Relaxed surfaces of Th3BiSb3 (R3c)

Miller indices refer to the conventional cell with roughly a = 13.4 Å, c = 8.2 Å. A slab's termination, or an adsorbate's site, needn't be the most stable one. Unless it was free, the lattice is the bulk crystal's, which may come from another functional.

A (02-21) slab (6 Bi, 18 Sb and 18 Th atoms), relaxed in r2SCAN+rVV10 with the first 17 atoms held:
42
Lattice="9.47 0 0 0.0284 9.4699 0 0 0 29.8431" pbc="T T F"
Sb 8.736 5.497 12.545
Sb 5.491 3.984 12.563
Th 2.372 4.775 12.964
Bi 1.629 1.624 13.423
Sb 3.137 7.867 13.418
Th 4.782 1.167 14.158
Th 9.489 8.27 14.207
Sb 7.876 1.624 14.912
Sb 6.382 7.853 14.931
Th 7.163 4.733 15.331
Bi 4.011 3.999 15.79
Sb 0.788 5.488 15.785
Th 3.563 7.153 16.526
Th 1.182 2.369 16.575
Sb 4.001 0.776 17.28
Sb 0.784 8.733 17.298
Th 7.107 0.054 17.699
Sb 3.859 0.963 7.878
Th 6.707 0.135 8.478
Bi 6.407 6.371 8.543
Sb 7.8 3.053 8.648
Th 4.697 3.635 9.472
Th 0.016 5.641 9.557
Sb 3.094 6.393 10.108
Sb 1.628 3.072 10.206
Th 2.529 0.051 10.603
Bi 8.881 8.68 10.837
Sb 5.523 0.789 11.201
Th 8.317 2.343 11.731
Th 5.912 7.076 11.739
Sb 7.827 3.128 18.066
Bi 6.452 6.393 18.061
Th 4.776 3.682 19.102
Th 0.063 5.782 19.059
Th 2.418 0.012 19.828
Sb 3.164 6.418 19.836
Sb 1.659 3.067 19.852
Sb 5.347 0.981 20.718
Th 8.285 2.094 20.888
Th 5.983 7.409 20.941
Bi 8.999 8.458 20.87
Sb 7.107 4.727 21.59

A (11-20) slab (4 Bi, 12 Sb and 12 Th atoms), relaxed in r2SCAN+rVV10:
28
Lattice="8.193 0 0 -2.7529 7.7515 0 0 0 28.9924" pbc="T T F"
Bi 5.852 6.041 7.796
Sb 4.667 0.755 8.824
Th 0.658 5.621 8.886
Th 4.671 3.786 9.685
Sb 1.551 2.664 9.85
Th 7.562 0.335 10.277
Sb -1.303 5.822 11.233
Sb 2.78 5.832 11.241
Th 3.387 0.61 11.929
Sb 5.945 2.512 12.24
Th 0.667 3.874 12.767
Sb 0.471 0.627 13.404
Th 4.852 5.342 13.672
Bi 3.171 2.689 14.54
Bi 1.795 6.565 14.452
Th 6.229 1.466 15.32
Sb -0.905 4.503 15.588
Th -0.71 7.75 16.225
Sb 4.569 6.388 16.753
Th 2.01 4.485 17.063
Sb 0.074 1.946 17.759
Sb 4.157 1.956 17.752
Th 6.185 4.211 18.716
Sb 0.174 6.54 19.142
Th 3.295 7.662 19.308
Th 2.035 1.746 20.106
Sb 3.291 4.63 20.168
Bi 7.228 2.165 21.197

A (02-21) slab (6 Bi, 18 Sb and 18 Th atoms), relaxed in r2SCAN+rVV10 with the first 17 atoms held:
42
Lattice="9.47 0 0 0.0284 9.4699 0 0 0 29.3706" pbc="T T F"
Th 2.372 4.775 12.091
Bi 1.629 1.624 12.55
Sb 3.137 7.867 12.545
Th 4.782 1.167 13.285
Th 9.489 8.27 13.334
Sb 7.876 1.624 14.039
Sb 6.382 7.853 14.058
Th 7.163 4.733 14.458
Bi 4.011 3.999 14.917
Sb 0.788 5.488 14.912
Th 1.182 2.369 15.702
Th 3.563 7.153 15.653
Sb 4.001 0.776 16.407
Sb 0.784 8.733 16.425
Th 7.107 0.054 16.826
Sb 7.872 3.146 17.28
Bi 6.392 6.373 17.285
Bi 6.542 6.093 7.629
Sb 7.647 3.401 7.737
Th 4.69 3.702 8.83
Th 0.09 5.697 8.788
Sb 3.156 6.457 9.237
Sb 1.622 2.979 9.252
Bi 8.802 8.681 9.998
Th 2.424 9.448 9.955
Sb 5.412 0.783 10.071
Th 8.232 2.323 10.809
Th 5.955 7.162 10.856
Sb 8.715 5.436 11.721
Sb 5.513 4.05 11.752
Th 0.103 5.959 18.117
Th 4.724 3.494 18.164
Sb 3.252 6.464 18.834
Sb 1.559 3.028 18.884
Th 2.427 0.017 18.993
Sb 5.414 0.665 19.772
Bi 8.915 8.825 19.868
Th 7.996 2.486 20.275
Th 6.237 7.052 20.318
Th 2.392 4.794 21.183
Sb 5.396 4.089 21.283
Sb 8.844 5.424 21.261

A (13-41) slab (8 Bi, 24 Sb and 24 Th atoms), relaxed in r2SCAN+rVV10 with the first 25 atoms held:
56
Lattice="9.47 0 0 -4.6781 14.9867 0 0 0 27.2871" pbc="T T F"
Th 0.047 4.834 11.881
Th 2.429 8.588 11.867
Sb -0.706 14.434 11.974
Sb 7.844 1.972 12.054
Sb 5.523 9.448 12.059
Th -1.172 11.261 12.236
Sb 3.141 5.506 12.452
Bi -0.724 8.036 12.535
Sb -3.951 13.005 12.469
Th 2.401 13.882 12.6
Th 4.726 2.604 12.675
Sb 1.619 2.437 13.493
Th 5.917 6.738 13.794
Bi 1.657 11.037 14.031
Th 4.81 10.836 14.873
Th -2.278 14.59 14.859
Sb -0.734 5.449 14.966
Sb 3.137 7.974 15.046
Sb 5.495 0.463 15.051
Th 8.27 2.276 15.228
Sb -1.565 11.508 15.444
Sb 5.491 4.02 15.461
Bi 4.039 14.038 15.527
Th 2.372 4.897 15.592
Th 0.019 8.606 15.667
Bi -2.928 13.752 7.969
Th 1.202 9.61 8.317
Sb 4.089 8.452 8.739
Sb -1.55 10.97 8.864
Sb 0.692 3.488 8.976
Th 0.067 13.77 9.124
Th 7.253 2.512 9.165
Bi 4.09 2.074 9.311
Sb 3.228 14.463 9.289
Th 3.318 5.291 9.391
Sb 0.594 6.914 9.447
Th 4.821 11.62 9.696
Th -2.359 8.09 9.778
Th 1.22 0.736 10.633
Sb 1.749 11.475 10.592
Bi 6.343 5.135 10.819
Sb 6.356 8.34 16.669
Bi 1.565 2.142 17.035
Th 1.284 12.771 16.963
Th 7.228 5.443 17.676
Th 4.649 1.913 17.777
Sb 0.733 6.437 18.03
Th 3.33 8.173 18.118
Sb 4.133 11.427 18.131
Sb -1.515 13.966 18.191
Th -2.225 10.927 18.312
Th 4.85 14.674 18.43
Sb 7.853 2.375 18.547
Sb 0.703 9.997 18.513
Bi 4.128 5.078 18.671
Sb 1.837 14.969 19.451

A (10-10) slab (6 Bi, 18 Sb and 18 Th atoms), relaxed in r2SCAN+rVV10 with the first 18 atoms held:
42
Lattice="8.2258 0 0 0 13.3724 0 0 0 27.1206" pbc="T T F"
Sb 0.433 5.631 11.59
Sb 4.546 7.741 11.59
Sb 5.917 3.33 11.67
Sb 1.804 10.042 11.67
Th 3.427 4.98 12.867
Th 7.54 8.392 12.867
Th 4.798 0.843 13.423
Th 0.685 12.529 13.423
Sb 1.804 2.275 13.498
Sb 5.917 11.097 13.498
Th 7.54 4.137 14.328
Th 3.427 9.236 14.328
Bi 1.442 6.686 14.826
Bi 5.555 6.686 14.826
Sb 7.288 1.055 15.45
Sb 4.546 3.356 15.531
Sb 0.433 10.016 15.531
Sb 3.175 12.317 15.45
Sb 7.371 3.577 7.867
Sb 3.258 9.796 7.867
Th 5.073 1.997 9.107
Th 0.961 11.375 9.107
Sb 3.222 4.517 9.343
Sb 7.335 8.856 9.343
Th 6.171 5.838 9.637
Th 2.058 7.534 9.637
Th 0.727 2.686 10.46
Th 4.84 10.687 10.46
Bi 2.916 0.092 10.607
Bi 7.028 13.281 10.607
Th 1.996 1.617 16.706
Th 6.109 11.755 16.706
Sb 0.588 4.302 17.376
Th 3.371 6.12 17.422
Th 7.483 7.253 17.422
Sb 4.701 9.07 17.376
Th 6.251 2.5 18.112
Th 2.138 10.873 18.112
Bi 4.163 0.125 18.778
Bi 0.05 13.247 18.778
Sb 5.675 5.33 19.235
Sb 1.562 8.043 19.235

A (21-31) slab (6 Bi, 18 Sb and 18 Th atoms), relaxed in r2SCAN+rVV10 with the first 18 atoms held:
42
Lattice="8.193 0 0 -0.0329 13.4126 0 0 0 27.1206" pbc="T T F"
Sb 4.54 0.009 11.575
Sb 0.406 6.702 11.582
Bi 7.252 2.298 11.674
Sb 3.163 4.421 11.678
Sb 1.404 10.071 12.273
Sb 5.5 10.058 12.295
Th 3.365 7.562 12.733
Th 7.461 12.557 12.802
Sb 1.782 1.074 13.595
Bi 5.875 5.658 13.606
Th 0.71 4.212 13.748
Th 4.741 2.501 13.759
Th 7.526 8.413 14.218
Th 3.365 11.766 14.178
Sb 5.879 0.009 15.447
Sb 1.787 6.729 15.439
Bi 4.499 9.018 15.538
Sb 0.41 11.14 15.542
Bi 1.618 8.672 7.854
Sb 5.709 11.424 7.934
Sb 4.123 3.224 8.405
Sb 0.013 3.461 8.433
Th 6.177 0.931 8.953
Th 2.08 5.724 9.001
Sb 4.622 7.676 9.694
Bi 0.562 12.437 9.666
Th 7.447 9.415 9.805
Th 3.414 10.675 9.803
Th 6.04 4.974 10.32
Th 2.01 1.775 10.367
Sb 6.963 3.454 16.449
Sb 2.863 3.283 16.472
Th 0.697 0.748 16.614
Th 4.774 5.988 16.682
Th 1.972 9.18 17.534
Th 6.143 10.971 17.526
Sb 7.249 7.88 17.776
Th 0.893 5.321 17.943
Bi 3.131 12.265 17.898
Th 5.038 1.444 17.959
Sb 7.304 13.283 19.23
Sb 3.182 6.878 19.25

A (01-12) slab (6 Bi, 18 Sb and 18 Th atoms), relaxed in r2SCAN+rVV10 with the first 18 atoms held:
42
Lattice="8.193 0 0 0 13.3724 0 0 0 27.1438" pbc="T T F"
Sb 5.879 8.961 11.582
Sb 1.782 11.097 11.582
Bi 7.252 0 11.686
Bi 3.155 6.686 11.686
Th 0.645 8.392 12.901
Th 4.741 11.666 12.901
Th 6.118 2.55 13.39
Th 2.021 4.137 13.39
Sb 3.163 1.055 13.528
Sb 7.26 5.631 13.528
Th 4.806 7.529 14.379
Th 0.71 12.529 14.379
Sb 2.78 10.016 14.846
Sb 6.877 10.042 14.846
Sb 0.406 2.275 15.458
Sb 4.502 4.411 15.458
Bi 5.875 0 15.561
Bi 1.779 6.686 15.561
Bi 4.662 6.922 7.786
Bi 0.566 13.137 7.786
Th 6.434 1.414 9.105
Th 2.338 5.272 9.105
Sb 0.49 7.829 9.337
Sb 4.586 12.229 9.337
Th 3.4 9.22 9.595
Th 7.496 10.839 9.595
Th 2.135 0.716 10.491
Th 6.231 5.97 10.491
Sb 4.284 3.255 10.603
Sb 0.187 3.431 10.603
Th 3.31 1.778 16.777
Th 7.406 4.908 16.777
Sb 6.031 7.63 17.408
Th 0.587 9.488 17.41
Th 4.684 10.571 17.41
Sb 1.935 12.428 17.408
Th 7.585 0.919 18.192
Th 3.488 5.767 18.192
Sb 5.486 3.202 18.705
Sb 1.39 3.484 18.705
Sb 2.885 8.636 19.218
Sb 6.982 11.423 19.218

A (12-32) slab (8 Bi, 24 Sb and 24 Th atoms), relaxed in r2SCAN+rVV10 with the first 22 atoms held:
56
Lattice="9.47 0 0 4.7065 14.9598 0 0 0 26.7582" pbc="T T F"
Th 3.553 9.764 11.09
Sb 8.714 5.448 11.366
Th 4.688 1.87 12.189
Th 2.363 5.581 12.242
Sb 6.333 11.019 12.323
Bi 7.841 1.028 12.392
Bi 10.194 8.508 12.392
Th 5.907 14.194 12.62
Sb 5.469 4.956 12.796
Sb 12.558 12.459 12.785
Sb 1.594 2.443 12.859
Th 7.041 7.842 12.945
Th 9.451 11.642 12.954
Sb 3.947 8.036 13.805
Th 8.288 3.787 14.088
Sb 8.686 14.431 14.363
Th 4.66 10.853 15.186
Th 11.804 14.564 15.239
Sb 1.598 5.042 15.321
Bi 5.459 2.531 15.389
Bi 7.813 10.011 15.389
Th 10.642 8.217 15.617
Sb 8.586 4.997 7.922
Sb 4.1 11.627 8.46
Th 3.526 0.959 8.606
Sb 6.371 1.876 9.142
Bi 5.428 14.53 9.14
Bi 3.141 6.991 9.279
Th 9.47 7.666 9.358
Th 7.073 11.54 9.436
Th 5.917 5.184 9.616
Sb 10.207 10.88 9.667
Sb 2.997 3.629 9.791
Sb 6.412 8.413 9.771
Th 9.367 2.694 9.981
Th 11.805 13.725 9.98
Sb 8.718 13.952 10.867
Sb 7.81 6.476 15.711
Sb 5.475 13.899 15.689
Sb 11.034 11.448 15.828
Th 2.242 1.91 16.014
Th 4.704 5.642 16.001
Sb 8.655 2.17 17.064
Th 8.345 12.825 17.096
Sb 3.882 8.36 17.348
Th 9.501 5.137 18.021
Th 6.911 8.403 18.1
Th 5.652 2.298 18.492
Sb 11.132 13.944 18.521
Bi 3.016 4.066 18.56
Th 11.978 10.76 18.646
Th 4.806 14.501 18.57
Bi 5.713 11.441 18.744
Sb 3.011 0.502 18.827
Sb 6.434 5.375 18.925
Sb 9.97 8.334 18.855

A (11-23) slab (10 Bi, 30 Sb and 30 Th atoms), relaxed in r2SCAN+rVV10 with the first 35 atoms held:
70
Lattice="8.193 0 0 -2.72 20.4296 0 0 0 29.903" pbc="T T F"
Sb 7.255 4.583 12.351
Sb 5.916 14.784 12.356
Th 0.678 16.277 12.504
Sb 1.436 10.228 12.818
Sb 5.533 10.203 12.814
Th 3.462 12.758 12.831
Th 4.774 17.836 12.805
Bi 4.532 6.797 12.884
Th 6.118 1.677 13.132
Sb 1.82 19.277 13.224
Th 2.021 4.891 13.753
Bi 0.435 13.362 14.152
Th 2.086 0.549 14.419
Sb 3.159 15.615 14.482
Sb 0.443 7.484 14.892
Sb -0.938 17.713 14.888
Th 3.398 8.977 15.041
Th -0.699 10.535 15.342
Sb 0.06 2.902 15.35
Sb 4.156 2.928 15.355
Th 6.183 5.458 15.368
Bi 4.532 19.927 15.421
Th 6.118 14.807 15.669
Sb 4.54 11.977 15.761
Th 2.021 18.021 16.29
Bi 3.155 6.062 16.689
Sb 5.879 8.315 17.019
Th 2.086 13.679 16.956
Sb 3.163 0.184 17.429
Sb 1.782 10.413 17.424
Th 6.118 1.677 17.577
Th 2.021 3.235 17.879
Sb 0.06 16.032 17.887
Sb 4.156 16.057 17.892
Th -2.01 18.588 17.905
Bi 1.829 1.153 7.891
Th 5.002 19.704 9
Bi 6.012 7.421 9.076
Sb 5.931 1.824 9.628
Sb 4.759 11.993 9.712
Th 4.561 15.119 9.661
Th 0.667 3.142 10.053
Sb -1.291 17.481 10.098
Sb 2.789 17.687 10.093
Bi 1.646 14.025 10.264
Th 0.71 20.172 10.325
Th 4.747 4.797 10.351
Sb 1.878 6.198 10.417
Th 3.73 8.99 10.635
Th -0.69 12.231 11.363
Bi 0.458 0.277 11.757
Th -0.6 7.706 11.872
Sb 3.14 2.531 11.963
Bi -0.944 12.579 18.018
Th 0.58 7.564 18.204
Sb 7.369 4.741 18.345
Th 4.668 10.63 18.827
Bi 3.102 19.158 19.386
Sb 0.35 1.056 19.525
Th 4.893 6.441 19.454
Sb 4.285 3.227 20.027
Sb 3.367 13.257 20.036
Th -1.953 14.866 20.072
Th 1.913 16.174 20.331
Sb 2.773 8.536 20.396
Th 0.809 11.165 20.374
Th 3.148 0.25 20.453
Sb 6.856 8.862 20.456
Sb -0.834 17.81 20.863
Sb 0.277 13.877 21.879

A (31-42) slab (10 Bi, 30 Sb and 30 Th atoms), relaxed in r2SCAN+rVV10 with the first 34 atoms held:
70
Lattice="8.193 0 0 2.6872 20.4735 0 0 0 29.8753" pbc="T T F"
Th 7.461 9.115 12.023
Sb 4.124 16.829 11.992
Sb 8.22 16.813 12.012
Th 3.43 10.798 12.335
Bi 7.252 2.007 12.469
Bi 8.595 12.244 12.469
Sb 3.163 4.091 12.873
Th 10.181 19.171 12.981
Sb 8.599 6.35 13.21
Th 2.053 14.834 13.589
Sb 1.782 0.443 14.124
Th 6.085 18.134 14.183
Th 3.365 6.977 14.502
Sb 1.404 9.527 14.524
Sb 5.5 9.511 14.543
Sb 4.507 12.95 14.471
Th 4.741 1.813 14.555
Th 0.71 3.496 14.866
Bi 5.875 4.942 15
Bi 7.219 15.179 15
Sb 3.13 17.263 15.404
Th 7.461 11.869 15.512
Sb 8.566 19.521 15.741
Th 7.526 7.532 16.121
Th 3.365 10.832 16.714
Sb 9.942 13.614 16.655
Sb 1.787 5.648 17.002
Th 3.332 20.148 17.033
Sb 2.78 2.209 17.075
Sb 6.877 2.225 17.055
Th 4.708 14.985 17.086
Th 8.87 16.667 17.398
Bi 4.499 7.877 17.532
Bi 5.842 18.114 17.532
Sb 8.474 18.976 8
Sb 7.338 15.036 8.963
Sb 4.127 3.556 9.422
Th 8.615 12.181 9.397
Th 6.229 1.224 9.513
Sb 8.228 3.837 9.496
Th 10.086 16.613 9.589
Bi 1.55 9.154 9.767
Th 6.275 18.021 9.842
Bi 3.351 19.596 9.79
Sb 5.817 11.31 10.33
Th 2.119 5.928 10.473
Sb 3.007 13.694 10.554
Th 1.999 1.761 11.066
Sb 4.592 7.688 11.541
Th 6.039 4.897 11.656
Th 6.02 14.238 11.813
Sb 7.222 20.296 11.872
Sb 8.592 9.925 17.922
Th 4.771 4.714 18.052
Sb 5.857 12.171 18.144
Th 4.809 0.202 18.498
Th 0.953 3.506 19.209
Sb 7.276 6.253 19.459
Th 1.952 7.59 19.524
Th 8.792 12.748 19.54
Sb 9.814 18.891 19.511
Th 6.131 9.387 19.841
Sb 2.715 15.205 19.783
Sb 6.84 15.434 19.765
Bi 2.02 0.491 20.261
Th 4.421 17.793 20.251
Bi 3.115 10.609 20.367
Sb 3.184 5.018 20.728
Th 4.957 13.207 20.856
Sb 7.222 11.385 21.907
